Relaxed structures from a DFT study of interstitial Nb in Si (Fd-3m)

They can include metastable forms, forms that only their symmetry keeps from distorting, and reference structures, such as a clean host or a free molecule. Many lattices were held, and may come from another functional. Learned potentials proposed many of the starting structures, and made any amorphous part.

A supercell with the defect (1 Nb and 216 Si atoms, charge +1), relaxed in HSE06:
217
Lattice="16.3327 0 0 0 0 16.3327 0 -16.3327 0" pbc="T T T"
Si 3.385 -12.902 0.627
Si 8.97 -2.14 0.58
Si 0.669 -15.654 0.677
Si 6.169 -15.708 0.663
Si 11.572 -15.649 0.687
Si 8.843 -12.925 0.679
Si 14.293 -12.929 0.679
Si 0.687 -10.212 0.678
Si 6.126 -10.194 0.677
Si 11.569 -10.208 0.68
Si 3.404 -7.485 0.679
Si 8.85 -7.483 0.68
Si 14.301 -7.497 0.677
Si 0.678 -4.765 0.681
Si 6.126 -4.767 0.681
Si 11.594 -4.786 0.672
Si 3.394 -2.047 0.677
Si 14.29 -2.042 0.68
Si 7.577 -0.833 1.899
Si 10.185 -14.295 2.04
Si 15.649 -14.29 2.043
Si 12.927 -11.573 2.037
Si 7.497 -11.548 2.028
Si 15.658 -8.854 2.043
Si 4.762 -8.843 2.043
Si 10.212 -8.842 2.04
Si 2.041 -6.126 2.038
Si 7.485 -6.126 2.041
Si 12.945 -6.139 2.043
Si 4.756 -3.4 2.031
Si 15.646 -3.408 2.041
Si 2.02 -0.699 2.025
Si 12.93 -0.68 2.042
Si 4.678 -14.212 2.065
Si 2.044 -11.569 2.052
Si 10.247 -3.44 2.059
Nb 6.151 -15.664 3.389
Si 8.823 -15.702 3.356
Si 14.289 -15.652 3.403
Si 3.287 -15.639 3.41
Si 0.667 -12.92 3.406
Si 11.568 -12.939 3.397
Si 6.117 -12.817 3.425
Si 3.392 -10.192 3.407
Si 8.848 -10.195 3.401
Si 14.284 -10.206 3.4
Si 0.675 -7.48 3.402
Si 6.125 -7.485 3.403
Si 11.569 -7.482 3.402
Si 3.405 -4.769 3.398
Si 8.844 -4.77 3.404
Si 14.287 -4.763 3.403
Si 6.167 -2.065 3.352
Si 0.668 -2.046 3.403
Si 11.573 -2.037 3.406
Si 10.23 -11.548 4.743
Si 2.031 -3.415 4.747
Si 2.01 -14.26 4.796
Si 12.929 -14.293 4.762
Si 15.641 -11.558 4.766
Si 4.729 -11.535 4.796
Si 2.03 -8.835 4.767
Si 7.484 -8.844 4.765
Si 12.932 -8.838 4.762
Si 4.763 -6.126 4.763
Si 10.209 -6.124 4.766
Si 15.648 -6.121 4.762
Si 7.489 -3.398 4.769
Si 12.928 -3.402 4.767
Si 4.683 -0.658 4.839
Si 10.186 -0.684 4.761
Si 15.649 -0.68 4.766
Si 7.447 -14.179 4.877
Si 11.569 -15.658 6.115
Si 0.666 -15.649 6.135
Si 3.384 -12.912 6.144
Si 14.289 -12.93 6.125
Si 0.674 -10.201 6.127
Si 6.122 -10.195 6.135
Si 11.579 -10.199 6.126
Si 3.402 -7.485 6.126
Si 8.848 -7.487 6.125
Si 14.291 -7.481 6.126
Si 0.678 -4.767 6.126
Si 6.127 -4.77 6.122
Si 11.568 -4.763 6.127
Si 8.845 -2.045 6.13
Si 14.292 -2.044 6.126
Si 6.123 -15.63 6.238
Si 8.92 -12.901 6.153
Si 3.381 -2.086 6.151
Si 4.733 -14.26 7.518
Si 10.23 -14.312 7.504
Si 15.642 -14.289 7.495
Si 2.028 -11.556 7.5
Si 7.479 -11.57 7.483
Si 12.932 -11.568 7.485
Si 4.762 -8.837 7.497
Si 10.209 -8.846 7.485
Si 15.649 -8.842 7.489
Si 2.042 -6.126 7.486
Si 7.489 -6.126 7.486
Si 12.929 -6.124 7.486
Si 4.78 -3.417 7.5
Si 10.207 -3.405 7.489
Si 15.653 -3.403 7.485
Si 2.039 -0.668 7.489
Si 7.5 -0.697 7.51
Si 12.927 -0.686 7.481
Si 14.284 -15.654 8.848
Si 8.85 -10.211 8.842
Si 14.29 -10.206 8.849
Si 0.68 -7.484 8.849
Si 11.57 -7.486 8.847
Si 8.846 -4.765 8.849
Si 14.292 -4.764 8.846
Si 0.683 -2.044 8.845
Si 11.568 -2.042 8.847
Si 8.85 -15.653 8.86
Si 3.392 -15.647 8.862
Si 0.673 -12.928 8.854
Si 6.123 -12.919 8.86
Si 11.579 -12.929 8.855
Si 3.401 -10.201 8.853
Si 6.126 -7.481 8.851
Si 3.401 -4.769 8.852
Si 6.125 -2.046 8.862
Si 2.031 -14.287 10.219
Si 7.483 -14.29 10.211
Si 12.933 -14.292 10.215
Si 4.762 -11.558 10.217
Si 10.209 -11.569 10.207
Si 15.648 -11.566 10.213
Si 7.485 -8.851 10.203
Si 2.04 -8.844 10.212
Si 12.929 -8.846 10.208
Si 4.766 -6.123 10.212
Si 10.208 -6.126 10.206
Si 15.651 -6.124 10.208
Si 2.043 -3.402 10.209
Si 7.488 -3.408 10.215
Si 12.931 -3.403 10.205
Si 4.762 -0.678 10.212
Si 10.213 -0.683 10.214
Si 15.655 -0.678 10.202
Si 0.676 -15.654 11.574
Si 6.125 -15.652 11.571
Si 11.57 -15.652 11.573
Si 3.403 -12.928 11.57
Si 8.849 -12.93 11.567
Si 14.292 -12.929 11.573
Si 0.679 -10.207 11.571
Si 6.126 -10.203 11.573
Si 11.571 -10.208 11.569
Si 3.402 -7.483 11.569
Si 8.851 -7.494 11.561
Si 14.292 -7.487 11.569
Si 0.682 -4.765 11.568
Si 6.126 -4.765 11.573
Si 11.572 -4.767 11.565
Si 3.404 -2.044 11.57
Si 8.849 -2.043 11.571
Si 14.298 -2.045 11.56
Si 4.763 -14.292 12.929
Si 10.209 -14.289 12.931
Si 15.65 -14.292 12.933
Si 2.042 -11.569 12.929
Si 7.49 -11.569 12.929
Si 12.93 -11.569 12.931
Si 4.766 -8.839 12.929
Si 10.209 -8.849 12.928
Si 15.652 -8.847 12.931
Si 2.042 -6.124 12.931
Si 7.486 -6.135 12.919
Si 12.931 -6.126 12.929
Si 4.764 -3.405 12.932
Si 10.211 -3.405 12.925
Si 15.654 -3.404 12.927
Si 2.041 -0.684 12.929
Si 7.486 -0.682 12.929
Si 12.943 -0.679 12.918
Si 3.406 -15.657 14.287
Si 14.287 -15.651 14.292
Si 8.843 -15.65 14.286
Si 0.678 -12.928 14.288
Si 6.128 -12.934 14.286
Si 11.568 -12.928 14.293
Si 3.401 -10.2 14.283
Si 8.847 -10.207 14.291
Si 14.292 -10.209 14.29
Si 0.681 -7.486 14.291
Si 6.126 -7.481 14.29
Si 11.573 -7.49 14.288
Si 3.402 -4.763 14.291
Si 8.856 -4.782 14.273
Si 14.295 -4.767 14.288
Si 0.679 -2.042 14.29
Si 6.126 -2.041 14.288
Si 11.591 -2.048 14.269
Si 2.031 -14.308 15.639
Si 4.783 -11.55 15.633
Si 7.488 -8.839 15.647
Si 10.211 -6.13 15.649
Si 2.036 -3.407 15.649
Si 7.478 -3.429 15.626
Si 12.937 -3.404 15.649
Si 10.245 -0.66 15.616
Si 15.645 -0.682 15.647
Si 7.487 -14.288 15.659
Si 12.928 -14.287 15.654
Si 10.207 -11.566 15.652
Si 15.654 -11.569 15.652
Si 12.932 -8.85 15.651
Si 2.043 -8.845 15.652
Si 4.763 -6.123 15.65
Si 15.654 -6.127 15.652
Si 4.755 -0.692 15.657
